Relaxed structures from a DFT study of these cases:
- HfCl4 adsorbed on a full inhibitor layer of hexafluoroacetylacetone (enol) (bound by Hhfac + NH2* → C5HO2F6* + NH3; 1.7 per nm²) on amorphous Si3N4 with 4.3 NH2 and 4.3 NH per nm²
- the reaction N-H* + HfCl4 → N-HfCl3* + HCl at a full inhibitor layer of hexafluoroacetylacetone (enol) (bound by Hhfac + NH2* → C5HO2F6* + NH3; 1.7 per nm²) on amorphous Si3N4 with 4.3 NH2 and 4.3 NH per nm²
- the reaction [C5HF6O2]* + HfCl4 → Cl* + [C5HF6O2]HfCl3 at a full inhibitor layer of hexafluoroacetylacetone (enol) (bound by Hhfac + NH2* → C5HO2F6* + NH3; 1.7 per nm²) on amorphous Si3N4 with 4.3 NH2 and 4.3 NH per nm²
- HfCl4 adsorbed on a full inhibitor layer of hexafluoroacetylacetone (enol) (bound by Hhfac + NH2* → C5HO2F6* + NH3; 1.7 per nm²), less one molecule per cell, on amorphous Si3N4 with 4.3 NH2 and 4.3 NH per nm²
- the reaction N-H* + HfCl4 → N-HfCl3* + HCl at a full inhibitor layer of hexafluoroacetylacetone (enol) (bound by Hhfac + NH2* → C5HO2F6* + NH3; 1.7 per nm²), less one molecule per cell, on amorphous Si3N4 with 4.3 NH2 and 4.3 NH per nm²
- the reaction [C5HF6O2]* + HfCl4 → Cl* + [C5HF6O2]HfCl3 at a full inhibitor layer of hexafluoroacetylacetone (enol) (bound by Hhfac + NH2* → C5HO2F6* + NH3; 1.7 per nm²), less one molecule per cell, on amorphous Si3N4 with 4.3 NH2 and 4.3 NH per nm²

They can include metastable forms and reference structures, such as a clean host or a free molecule. Learned potentials proposed many of the starting structures, and made any amorphous part.

A slab (C10Cl4F12H26HfN44O4Si31), relaxed in r2SCAN+rVV10 with the first 39 atoms held:
132
Lattice="10.7284 0 0 0.5929 10.8538 0 0 0 27.5" pbc="T T F"
H 2.188 4.547 6
H 5.754 2.33 6.18
H 10.494 4.261 6.169
H 3.997 7.335 6.398
H 6.981 8.052 6.417
H 3.483 2.948 6.589
H 6.258 10.457 6.727
H 5.228 4.859 6.786
Si 1.007 4.577 6.898
H 1.956 8.568 7.009
H 10.335 1.802 7.178
N 3.734 6.919 7.282
Si 5.192 1.868 7.478
N 3.711 2.662 7.536
N 8.811 6.255 7.483
H 2.967 10.382 7.474
N 5.474 0.144 7.553
H 8.732 0.884 7.605
H 11.187 8.916 7.608
N 0.959 6.191 7.706
Si 7.428 7.49 7.714
N 8.138 0.096 7.828
Si 4.791 5.75 7.882
Si 2.231 7.385 7.867
N 10.335 8.554 8.019
N 1.193 3.546 8.275
Si 10.277 6.88 8.401
N 3.258 10.443 8.433
Si 10.619 2.415 8.501
N 6.178 6.616 8.522
Si 6.697 0.455 8.707
N 6.376 2.136 8.839
Si 2.889 3.427 8.774
Si 9.291 9.658 8.783
Si 8.696 4.95 8.914
N 7.897 8.588 8.904
N 9.094 3.269 8.985
N 3.942 4.813 9.137
N 2.371 7.853 9.543
Si 2.263 0.8 9.614
N 0.54 1.134 9.558
Si 3.481 9.264 9.637
Si 7.501 3.024 9.844
N 9.797 5.97 9.781
N 7.274 4.737 9.892
N 3.086 2.261 9.994
N 4.979 8.643 10.034
Si 6.64 8.918 10.036
Si 6.415 6.189 10.21
N 7.103 10.529 10.345
N 9.646 10.516 10.317
Si 3.918 5.093 10.83
N 3.417 10.566 10.813
Si 10.53 0.255 10.894
Si 1.963 7.059 11.108
N 7.051 7.576 11.075
N 5.007 6.289 11.238
N 2.293 5.336 11.287
Si 10.045 5.729 11.431
N 7.8 2.45 11.46
Si 8.422 10.346 11.513
Si 3.668 2.447 11.62
N 4.636 3.795 11.607
Si 4.69 7.939 11.636
N 0.965 9.667 11.61
N 10.516 4.092 11.756
N 11.108 7.041 11.763
N 4.749 1.264 12.235
N 3.03 7.985 12.151
N 10.5 1.345 12.269
Si 9.44 2.763 12.277
Si 4.384 10.708 12.259
Si 1.423 4.228 12.371
Si 10.637 8.566 12.431
N 8.956 8.854 12.359
H 5.105 4.008 12.485
N 8.741 6.004 12.504
Si 7.957 7.486 12.479
Si 6.463 1.774 12.57
N 2.211 2.682 12.55
N 5.273 9.271 12.612
Si 2.137 9.35 12.848
N 7.398 0.384 12.904
Si 1.3 1.371 13.18
H 8.565 5.305 13.218
N 2.941 10.817 13.326
H 5.463 9.146 13.6
H 7.901 10.69 13.75
N 6.212 2.887 13.829
N 9.083 3.228 13.908
N 0.856 8.802 13.875
N 1.282 4.762 14.001
H 6.982 3.427 14.195
H 1.07 5.73 14.195
H 9.898 3.669 14.333
Cl 6.963 7.416 14.322
H 8.766 2.487 14.522
H 5.431 2.768 14.463
H 1.979 4.403 14.637
O 0.807 1.721 14.75
F 4.243 5.415 14.705
H 0.932 8.175 14.661
F 3.05 7.111 15.345
O 3.526 2.522 15.366
F 9.603 0.118 15.556
C 3.813 6.105 15.766
C 0.948 1.211 15.941
Cl 6.044 10.509 15.928
C 3.231 2.008 16.429
C 10.366 0.659 16.506
F 3.056 5.291 16.522
H 5.956 4.688 16.592
C 5.004 6.62 16.582
F 9.382 5.705 16.676
C 2.033 1.276 16.75
C 6.035 5.722 16.886
O 4.983 7.836 16.871
F 9.663 1.675 17.051
F 5.407 2.589 17.234
F 8.13 4.026 17.238
C 7.211 6.207 17.407
C 8.431 5.294 17.53
F 11.174 10.601 17.457
C 4.177 2.261 17.638
H 1.948 0.84 17.736
O 7.442 7.421 17.751
Hf 6.38 9.168 17.839
F 3.698 3.284 18.37
F 4.278 1.202 18.459
F 8.93 5.341 18.766
Cl 8.196 10.303 18.755
Cl 4.878 9.19 19.605

A slab (C5ClF6H25N44O2Si31), relaxed in r2SCAN+rVV10 with the first 39 atoms held:
114
Lattice="10.7284 0 0 0.5929 10.8538 0 0 0 27.5" pbc="T T F"
H 2.188 4.547 6
H 5.754 2.33 6.18
H 10.494 4.261 6.169
H 3.997 7.335 6.398
H 6.981 8.052 6.417
H 3.483 2.948 6.589
H 6.258 10.457 6.727
H 5.228 4.859 6.786
Si 1.007 4.577 6.898
H 1.956 8.568 7.009
H 10.335 1.802 7.178
N 3.734 6.919 7.282
Si 5.192 1.868 7.478
N 3.711 2.662 7.536
N 8.811 6.255 7.483
H 2.967 10.382 7.474
N 5.474 0.144 7.553
H 8.732 0.884 7.605
H 11.187 8.916 7.608
N 0.959 6.191 7.706
Si 7.428 7.49 7.714
N 8.138 0.096 7.828
Si 4.791 5.75 7.882
Si 2.231 7.385 7.867
N 10.335 8.554 8.019
N 1.193 3.546 8.275
Si 10.277 6.88 8.401
N 3.258 10.443 8.433
Si 10.619 2.415 8.501
N 6.178 6.616 8.522
Si 6.697 0.455 8.707
N 6.376 2.136 8.839
Si 2.889 3.427 8.774
Si 9.291 9.658 8.783
Si 8.696 4.95 8.914
N 7.897 8.588 8.904
N 9.094 3.269 8.985
N 3.942 4.813 9.137
N 2.371 7.853 9.543
Si 2.26 0.799 9.611
N 0.537 1.13 9.552
Si 3.482 9.261 9.632
Si 7.5 3.026 9.842
N 9.797 5.97 9.785
N 7.274 4.738 9.891
N 3.075 2.263 9.999
N 4.98 8.644 10.029
Si 6.641 8.917 10.038
Si 6.418 6.193 10.213
N 7.101 10.529 10.344
N 9.642 10.513 10.317
Si 3.917 5.096 10.827
N 3.413 10.562 10.808
Si 10.525 0.257 10.888
Si 1.961 7.063 11.107
N 7.046 7.581 11.087
N 5.007 6.29 11.235
N 2.291 5.342 11.276
Si 10.039 5.74 11.441
N 7.8 2.457 11.459
Si 8.419 10.341 11.514
Si 3.665 2.451 11.623
N 4.63 3.8 11.609
Si 4.696 7.939 11.632
N 0.96 9.672 11.61
N 10.525 4.11 11.788
N 11.107 7.05 11.77
N 4.751 1.266 12.224
N 3.032 7.987 12.151
Si 4.389 10.71 12.241
N 10.5 1.354 12.253
Si 9.441 2.773 12.278
Si 1.438 4.25 12.387
Si 10.631 8.573 12.437
N 8.949 8.854 12.37
H 5.102 4.006 12.488
N 8.733 6.011 12.513
Si 7.935 7.49 12.512
Si 6.465 1.779 12.562
N 2.218 2.696 12.575
N 5.274 9.277 12.605
Si 2.14 9.356 12.836
N 7.395 0.386 12.9
Si 1.292 1.379 13.171
H 8.565 5.311 13.227
N 2.944 10.826 13.309
H 5.474 9.132 13.587
H 7.902 10.692 13.744
N 6.197 2.889 13.821
N 9.074 3.223 13.907
N 0.861 8.821 13.879
N 1.363 4.831 14.006
H 6.957 3.439 14.192
H 1.15 5.807 14.153
Cl 6.937 7.421 14.348
H 9.886 3.646 14.353
H 8.736 2.48 14.506
H 5.457 2.691 14.482
H 2.107 4.531 14.622
O 0.78 1.701 14.743
H 0.942 8.191 14.663
O 3.637 1.941 15.377
F 5.541 0.113 15.547
F 9.376 0.25 15.545
C 0.875 0.988 15.844
C 3.324 0.909 15.931
F 4.616 9.471 15.937
C 5.02 10.719 16.24
C 2.008 0.549 16.424
C 10.241 0.712 16.457
F 9.725 1.86 16.943
H 2.529 10.725 17.263
F 5.324 10.739 17.549
F 10.893 10.687 17.463

A slab (C5Cl4F6H27HfN45O2Si31), relaxed in r2SCAN+rVV10 with the first 39 atoms held:
121
Lattice="10.7284 0 0 0.5929 10.8538 0 0 0 27.5" pbc="T T F"
H 2.188 4.547 6
H 5.754 2.33 6.18
H 10.494 4.261 6.169
H 3.997 7.335 6.398
H 6.981 8.052 6.417
H 3.483 2.948 6.589
H 6.258 10.457 6.727
H 5.228 4.859 6.786
Si 1.007 4.577 6.898
H 1.956 8.568 7.009
H 10.335 1.802 7.178
N 3.734 6.919 7.282
Si 5.192 1.868 7.478
N 3.711 2.662 7.536
N 8.811 6.255 7.483
H 2.967 10.382 7.474
N 5.474 0.144 7.553
H 8.732 0.884 7.605
H 11.187 8.916 7.608
N 0.959 6.191 7.706
Si 7.428 7.49 7.714
N 8.138 0.096 7.828
Si 4.791 5.75 7.882
Si 2.231 7.385 7.867
N 10.335 8.554 8.019
N 1.193 3.546 8.275
Si 10.277 6.88 8.401
N 3.258 10.443 8.433
Si 10.619 2.415 8.501
N 6.178 6.616 8.522
Si 6.697 0.455 8.707
N 6.376 2.136 8.839
Si 2.889 3.427 8.774
Si 9.291 9.658 8.783
Si 8.696 4.95 8.914
N 7.897 8.588 8.904
N 9.094 3.269 8.985
N 3.942 4.813 9.137
N 2.371 7.853 9.543
Si 2.258 0.794 9.616
N 0.535 1.135 9.568
Si 3.479 9.264 9.637
Si 7.498 3.028 9.845
N 9.809 5.955 9.787
N 7.272 4.741 9.885
N 3.085 2.254 9.985
N 4.977 8.642 9.996
Si 6.635 8.931 10.034
Si 6.433 6.207 10.221
N 7.11 10.537 10.345
N 9.65 10.499 10.325
Si 3.934 5.095 10.822
N 3.396 10.561 10.826
Si 10.518 0.264 10.906
Si 1.962 7.063 11.083
N 7.015 7.62 11.109
N 5.015 6.288 11.238
N 2.304 5.347 11.273
N 7.801 2.45 11.459
Si 10.005 5.755 11.455
Si 8.424 10.333 11.526
Si 3.666 2.444 11.607
N 4.627 3.795 11.606
Si 4.719 7.947 11.612
N 0.936 9.689 11.683
N 11.111 7.044 11.756
N 10.516 4.146 11.898
N 3.03 8 12.088
N 4.736 1.265 12.231
N 10.484 1.362 12.273
Si 9.419 2.774 12.315
Si 4.376 10.71 12.278
Si 1.455 4.267 12.352
N 8.641 6.003 12.443
Si 10.628 8.536 12.431
N 8.969 8.855 12.402
N 2.197 2.696 12.519
H 5.129 3.983 12.474
Si 6.453 1.779 12.566
Si 7.887 7.517 12.568
N 5.234 9.279 12.603
Si 2.175 9.334 12.825
N 7.38 0.382 12.908
Si 1.286 1.399 13.176
H 8.621 5.419 13.27
N 2.904 10.828 13.339
H 5.74 9.122 13.472
H 7.858 10.685 13.748
N 6.178 2.907 13.801
N 8.999 3.157 13.933
N 0.955 8.572 13.935
N 1.634 4.947 14.008
N 7.019 7.683 14.036
H 6.949 3.431 14.187
H 2.612 4.745 14.245
H 6.267 7.039 14.256
H 5.397 2.764 14.432
H 8.69 2.4 14.527
H 9.639 3.738 14.458
H 1.139 4.308 14.636
H 0.623 9.279 14.597
O 0.806 1.836 14.727
H 7.608 7.773 14.856
Cl 3.807 7.106 15.038
O 3.611 2.288 15.175
Cl 9.814 6.352 15.422
F 5.707 10.715 15.382
Hf 1.453 6.843 15.507
F 9.604 0.268 15.877
C 0.976 1.33 15.937
C 3.419 1.392 15.976
C 4.661 0.587 16.433
C 2.139 1.032 16.544
C 10.368 1.106 16.62
F 9.698 2.271 16.7
F 5.647 1.409 16.803
Cl 1.822 5.101 17.095
Cl 1.337 8.583 17.096
F 5.003 10.599 17.433
H 2.107 0.509 17.489
F 10.477 0.609 17.842

A slab (C5Cl4F6H27HfN45O2Si31), relaxed in r2SCAN+rVV10 with the first 39 atoms held:
121
Lattice="10.7284 0 0 0.5929 10.8538 0 0 0 27.5" pbc="T T F"
H 2.188 4.547 6
H 5.754 2.33 6.18
H 10.494 4.261 6.169
H 3.997 7.335 6.398
H 6.981 8.052 6.417
H 3.483 2.948 6.589
H 6.258 10.457 6.727
H 5.228 4.859 6.786
Si 1.007 4.577 6.898
H 1.956 8.568 7.009
H 10.335 1.802 7.178
N 3.734 6.919 7.282
Si 5.192 1.868 7.478
N 3.711 2.662 7.536
N 8.811 6.255 7.483
H 2.967 10.382 7.474
N 5.474 0.144 7.553
H 8.732 0.884 7.605
H 11.187 8.916 7.608
N 0.959 6.191 7.706
Si 7.428 7.49 7.714
N 8.138 0.096 7.828
Si 4.791 5.75 7.882
Si 2.231 7.385 7.867
N 10.335 8.554 8.019
N 1.193 3.546 8.275
Si 10.277 6.88 8.401
N 3.258 10.443 8.433
Si 10.619 2.415 8.501
N 6.178 6.616 8.522
Si 6.697 0.455 8.707
N 6.376 2.136 8.839
Si 2.889 3.427 8.774
Si 9.291 9.658 8.783
Si 8.696 4.95 8.914
N 7.897 8.588 8.904
N 9.094 3.269 8.985
N 3.942 4.813 9.137
N 2.371 7.853 9.543
N 0.544 1.129 9.54
Si 2.266 0.795 9.614
Si 3.49 9.26 9.63
Si 7.496 3.031 9.843
N 9.804 5.958 9.789
N 7.276 4.745 9.894
N 3.062 2.271 10.014
N 4.981 8.629 10.002
Si 6.639 8.92 10.042
Si 6.426 6.207 10.22
N 7.1 10.535 10.342
N 9.64 10.523 10.305
Si 3.926 5.097 10.821
N 3.431 10.561 10.807
Si 10.524 0.259 10.866
Si 1.962 7.083 11.095
N 7.022 7.601 11.118
N 5.009 6.288 11.233
N 2.304 5.354 11.287
N 7.794 2.467 11.461
Si 10.021 5.768 11.457
Si 8.423 10.339 11.509
Si 3.656 2.458 11.635
N 4.634 3.798 11.609
Si 4.713 7.943 11.625
N 0.972 9.685 11.59
N 11.109 7.066 11.752
N 10.518 4.137 11.867
N 3.034 7.995 12.139
N 4.735 1.276 12.245
N 10.493 1.373 12.217
Si 9.42 2.773 12.286
Si 4.388 10.71 12.26
Si 1.446 4.277 12.367
Si 10.639 8.592 12.423
N 8.967 8.868 12.354
H 5.046 4.06 12.501
N 8.721 6.044 12.528
Si 6.452 1.778 12.564
N 2.202 2.728 12.609
Si 7.912 7.533 12.572
N 5.244 9.281 12.604
Si 2.144 9.368 12.829
N 7.38 0.384 12.886
Si 1.265 1.377 13.139
H 8.544 5.33 13.227
N 2.335 0.003 13.295
H 5.792 9.136 13.449
H 1.829 6.063 13.775
H 7.927 10.718 13.75
N 6.217 2.822 13.869
N 9.018 3.172 13.917
N 0.863 8.839 13.863
N 1.478 5.121 13.968
N 7.066 7.718 14.059
H 6.879 3.519 14.166
H 0.525 5.269 14.299
H 8.537 2.453 14.445
H 5.337 2.878 14.355
H 6.396 7.016 14.356
H 9.795 3.48 14.492
O 0.649 1.593 14.706
Cl 4.509 5.442 14.66
H 0.955 8.236 14.67
H 7.64 7.981 14.849
F 4.982 0.211 15.532
F 9.344 0.2 15.478
O 3.174 2.662 15.508
C 0.841 0.952 15.815
Hf 2.618 4.785 16.036
C 3.17 1.576 16.123
C 10.303 0.31 16.401
C 2.033 0.81 16.462
C 4.546 1.006 16.539
Cl 2.077 7.048 16.505
F 5.445 1.958 16.73
Cl 0.44 3.991 16.693
F 11.158 9.951 16.896
H 2.111 0.085 17.26
F 9.828 1.069 17.396
F 4.462 0.259 17.64
Cl 3.714 4.351 18.067

A slab (C5Cl4F6H27HfN45O2Si31), relaxed in r2SCAN+rVV10 with the first 39 atoms held:
121
Lattice="10.7284 0 0 0.5929 10.8538 0 0 0 27.5" pbc="T T F"
H 2.188 4.547 6
H 5.754 2.33 6.18
H 10.494 4.261 6.169
H 3.997 7.335 6.398
H 6.981 8.052 6.417
H 3.483 2.948 6.589
H 6.258 10.457 6.727
H 5.228 4.859 6.786
Si 1.007 4.577 6.898
H 1.956 8.568 7.009
H 10.335 1.802 7.178
N 3.734 6.919 7.282
Si 5.192 1.868 7.478
N 3.711 2.662 7.536
N 8.811 6.255 7.483
H 2.967 10.382 7.474
N 5.474 0.144 7.553
H 8.732 0.884 7.605
H 11.187 8.916 7.608
N 0.959 6.191 7.706
Si 7.428 7.49 7.714
N 8.138 0.096 7.828
Si 4.791 5.75 7.882
Si 2.231 7.385 7.867
N 10.335 8.554 8.019
N 1.193 3.546 8.275
Si 10.277 6.88 8.401
N 3.258 10.443 8.433
Si 10.619 2.415 8.501
N 6.178 6.616 8.522
Si 6.697 0.455 8.707
N 6.376 2.136 8.839
Si 2.889 3.427 8.774
Si 9.291 9.658 8.783
Si 8.696 4.95 8.914
N 7.897 8.588 8.904
N 9.094 3.269 8.985
N 3.942 4.813 9.137
N 2.371 7.853 9.543
Si 2.257 0.795 9.616
N 0.534 1.134 9.568
Si 3.479 9.264 9.637
Si 7.498 3.028 9.846
N 9.81 5.954 9.787
N 7.272 4.741 9.884
N 3.085 2.254 9.985
N 4.977 8.642 9.996
Si 6.635 8.93 10.035
Si 6.434 6.207 10.221
N 7.11 10.536 10.345
N 9.65 10.497 10.326
Si 3.934 5.096 10.822
N 3.395 10.561 10.826
Si 10.519 0.263 10.907
Si 1.961 7.063 11.083
N 7.017 7.619 11.107
N 5.015 6.289 11.238
N 2.304 5.347 11.271
N 7.8 2.451 11.459
Si 10.005 5.754 11.456
Si 8.424 10.331 11.526
Si 3.666 2.444 11.606
N 4.628 3.795 11.606
Si 4.716 7.947 11.612
N 0.936 9.688 11.685
N 11.11 7.044 11.757
N 10.517 4.145 11.9
N 3.029 7.998 12.091
N 4.737 1.264 12.228
N 10.485 1.362 12.274
Si 9.42 2.774 12.316
Si 4.376 10.71 12.277
Si 1.457 4.268 12.353
N 8.64 6 12.442
Si 10.627 8.536 12.432
N 8.968 8.853 12.404
N 2.198 2.697 12.52
H 5.128 3.983 12.475
Si 6.453 1.777 12.566
Si 7.886 7.514 12.568
N 5.236 9.279 12.601
Si 2.174 9.333 12.827
N 7.38 0.382 12.907
Si 1.287 1.399 13.177
H 8.621 5.415 13.268
N 2.904 10.826 13.34
H 5.735 9.121 13.474
H 7.861 10.686 13.748
N 6.175 2.903 13.804
N 8.997 3.158 13.933
N 0.952 8.572 13.936
N 1.653 4.957 14.003
N 7.015 7.677 14.035
H 6.944 3.432 14.188
H 2.647 4.804 14.208
H 6.263 7.033 14.251
H 5.4 2.746 14.439
H 8.679 2.403 14.524
H 9.646 3.728 14.459
H 1.21 4.294 14.647
H 0.619 9.28 14.598
O 0.816 1.846 14.728
H 7.602 7.765 14.856
Cl 3.797 7.14 15.059
O 3.627 2.227 15.194
F 5.771 10.748 15.315
Cl 9.809 6.336 15.417
Hf 1.442 6.843 15.512
F 9.579 0.299 15.854
C 0.967 1.324 15.935
C 3.408 1.318 15.972
C 4.626 0.466 16.412
C 2.121 0.989 16.541
C 10.351 1.119 16.61
F 9.7 2.293 16.696
F 5.563 1.24 16.97
Cl 1.827 5.099 17.092
Cl 1.289 8.573 17.108
F 4.904 10.347 17.265
H 2.076 0.449 17.475
F 10.445 0.61 17.827

A slab (C5F6H27N45O2Si31), relaxed in r2SCAN+rVV10 with the first 39 atoms held:
116
Lattice="10.7284 0 0 0.5929 10.8538 0 0 0 25" pbc="T T F"
H 2.188 4.547 6
H 5.754 2.33 6.18
H 10.494 4.261 6.169
H 3.997 7.335 6.398
H 6.981 8.052 6.418
H 3.483 2.948 6.589
H 6.258 10.457 6.727
H 5.228 4.859 6.786
Si 1.007 4.577 6.898
H 1.956 8.568 7.009
H 10.335 1.802 7.179
N 3.734 6.919 7.282
Si 5.192 1.868 7.478
N 3.711 2.662 7.536
N 8.811 6.255 7.483
H 2.967 10.382 7.474
N 5.474 0.144 7.553
H 8.732 0.884 7.606
H 11.187 8.916 7.608
N 0.959 6.191 7.706
Si 7.428 7.49 7.714
N 8.138 0.096 7.828
Si 4.791 5.75 7.882
Si 2.231 7.385 7.867
N 10.335 8.554 8.019
N 1.193 3.546 8.275
Si 10.277 6.88 8.401
N 3.258 10.443 8.433
Si 10.619 2.415 8.501
N 6.178 6.616 8.522
Si 6.697 0.455 8.707
N 6.376 2.136 8.839
Si 2.889 3.427 8.774
Si 9.291 9.658 8.783
Si 8.696 4.95 8.914
N 7.897 8.588 8.904
N 9.094 3.269 8.985
N 3.942 4.813 9.137
N 2.371 7.853 9.543
Si 2.264 0.795 9.615
N 0.54 1.132 9.555
Si 3.486 9.259 9.629
Si 7.499 3.028 9.84
N 9.796 5.971 9.785
N 7.274 4.74 9.891
N 3.078 2.261 9.998
N 4.981 8.629 9.999
Si 6.64 8.918 10.04
Si 6.425 6.199 10.217
N 7.102 10.531 10.346
N 9.642 10.515 10.316
Si 3.918 5.095 10.825
N 3.425 10.559 10.811
Si 10.524 0.259 10.886
Si 1.962 7.063 11.102
N 7.032 7.593 11.103
N 5.011 6.283 11.244
N 2.291 5.34 11.273
Si 10.026 5.747 11.442
N 7.798 2.46 11.459
Si 8.422 10.337 11.515
Si 3.661 2.449 11.622
N 4.628 3.797 11.608
Si 4.708 7.942 11.614
N 0.962 9.676 11.609
N 10.516 4.115 11.792
N 11.108 7.047 11.769
N 3.038 7.987 12.138
N 4.747 1.271 12.237
N 10.493 1.356 12.255
Si 9.436 2.776 12.276
Si 4.391 10.708 12.26
Si 1.432 4.251 12.377
Si 10.635 8.572 12.429
N 8.959 8.861 12.379
H 5.107 4.005 12.481
N 8.714 6.018 12.505
Si 6.461 1.782 12.559
N 2.208 2.696 12.563
Si 7.916 7.509 12.551
N 5.256 9.276 12.591
Si 2.147 9.355 12.827
N 7.39 0.389 12.899
Si 1.288 1.378 13.161
H 8.581 5.326 13.234
N 2.935 10.832 13.309
H 5.755 9.114 13.459
N 6.209 2.894 13.824
H 7.914 10.708 13.752
N 9.078 3.211 13.915
N 0.871 8.812 13.875
N 1.37 4.828 14.004
N 7.042 7.636 14.042
H 1.199 5.814 14.145
H 6.994 3.398 14.211
H 9.893 3.641 14.348
H 6.48 6.844 14.328
H 8.777 2.448 14.51
H 5.443 2.736 14.466
H 2.115 4.505 14.607
H 0.972 8.148 14.628
O 0.767 1.692 14.742
H 7.584 7.959 14.832
O 3.578 2.185 15.299
F 5.774 10.645 15.386
F 9.469 0.177 15.651
C 0.936 1.046 15.866
C 3.381 1.205 15.994
C 4.644 0.427 16.449
C 2.104 0.722 16.464
C 10.33 0.716 16.521
F 5.572 1.263 16.926
F 9.767 1.856 16.977
H 2.076 0.089 17.338
F 4.989 10.356 17.388
F 11.049 10.735 17.559

A slab (C5F6H27N45O2Si31), relaxed in r2SCAN+rVV10 with the first 39 atoms held:
116
Lattice="10.7284 0 0 0.5929 10.8538 0 0 0 25" pbc="T T F"
H 2.188 4.547 6
H 5.754 2.33 6.18
H 10.494 4.261 6.169
H 3.997 7.335 6.398
H 6.981 8.052 6.418
H 3.483 2.948 6.589
H 6.258 10.457 6.727
H 5.228 4.859 6.786
Si 1.007 4.577 6.898
H 1.956 8.568 7.009
H 10.335 1.802 7.179
N 3.734 6.919 7.282
Si 5.192 1.868 7.478
N 3.711 2.662 7.536
N 8.811 6.255 7.483
H 2.967 10.382 7.474
N 5.474 0.144 7.553
H 8.732 0.884 7.606
H 11.187 8.916 7.608
N 0.959 6.191 7.706
Si 7.428 7.49 7.714
N 8.138 0.096 7.828
Si 4.791 5.75 7.882
Si 2.231 7.385 7.867
N 10.335 8.554 8.019
N 1.193 3.546 8.275
Si 10.277 6.88 8.401
N 3.258 10.443 8.433
Si 10.619 2.415 8.501
N 6.178 6.616 8.522
Si 6.697 0.455 8.707
N 6.376 2.136 8.839
Si 2.889 3.427 8.774
Si 9.291 9.658 8.783
Si 8.696 4.95 8.914
N 7.897 8.588 8.904
N 9.094 3.269 8.985
N 3.942 4.813 9.137
N 2.371 7.853 9.543
Si 2.264 0.795 9.615
N 0.54 1.132 9.555
Si 3.486 9.26 9.629
Si 7.499 3.028 9.84
N 9.796 5.971 9.785
N 7.274 4.74 9.891
N 3.078 2.261 9.998
N 4.981 8.629 9.999
Si 6.64 8.918 10.04
Si 6.425 6.2 10.217
N 7.102 10.531 10.346
N 9.642 10.515 10.316
Si 3.918 5.095 10.825
N 3.425 10.559 10.811
Si 10.524 0.258 10.886
Si 1.962 7.063 11.102
N 7.032 7.593 11.103
N 5.011 6.283 11.244
N 2.291 5.34 11.273
Si 10.026 5.747 11.442
N 7.798 2.46 11.459
Si 8.422 10.337 11.515
Si 3.661 2.449 11.622
N 4.628 3.797 11.608
Si 4.709 7.942 11.614
N 0.962 9.675 11.608
N 10.516 4.115 11.791
N 11.108 7.047 11.769
N 3.038 7.987 12.139
N 4.747 1.271 12.238
N 10.494 1.355 12.255
Si 9.437 2.775 12.275
Si 4.392 10.708 12.26
Si 1.432 4.251 12.377
Si 10.635 8.572 12.43
N 8.959 8.861 12.378
H 5.107 4.005 12.481
N 8.714 6.018 12.505
Si 6.461 1.782 12.559
N 2.208 2.695 12.563
Si 7.916 7.509 12.551
N 5.256 9.276 12.591
Si 2.147 9.355 12.827
N 7.39 0.389 12.899
Si 1.289 1.378 13.161
H 8.58 5.326 13.233
N 2.935 10.832 13.31
H 5.755 9.114 13.459
N 6.21 2.895 13.823
H 7.914 10.708 13.752
N 9.078 3.212 13.915
N 0.871 8.811 13.875
N 1.37 4.828 14.004
N 7.041 7.635 14.041
H 1.199 5.813 14.145
H 6.995 3.398 14.21
H 9.893 3.641 14.348
H 6.479 6.843 14.326
H 8.777 2.448 14.51
H 5.443 2.737 14.466
H 2.116 4.505 14.606
H 0.971 8.149 14.631
O 0.766 1.692 14.742
H 7.583 7.957 14.832
O 3.58 2.187 15.297
F 5.769 10.64 15.387
F 9.473 0.175 15.663
C 0.937 1.051 15.868
C 3.383 1.209 15.994
C 4.645 0.43 16.449
C 2.106 0.728 16.466
C 10.331 0.726 16.527
F 5.578 1.266 16.917
F 9.766 1.87 16.969
H 2.077 0.099 17.343
F 4.991 10.366 17.394
F 11.052 10.758 17.574
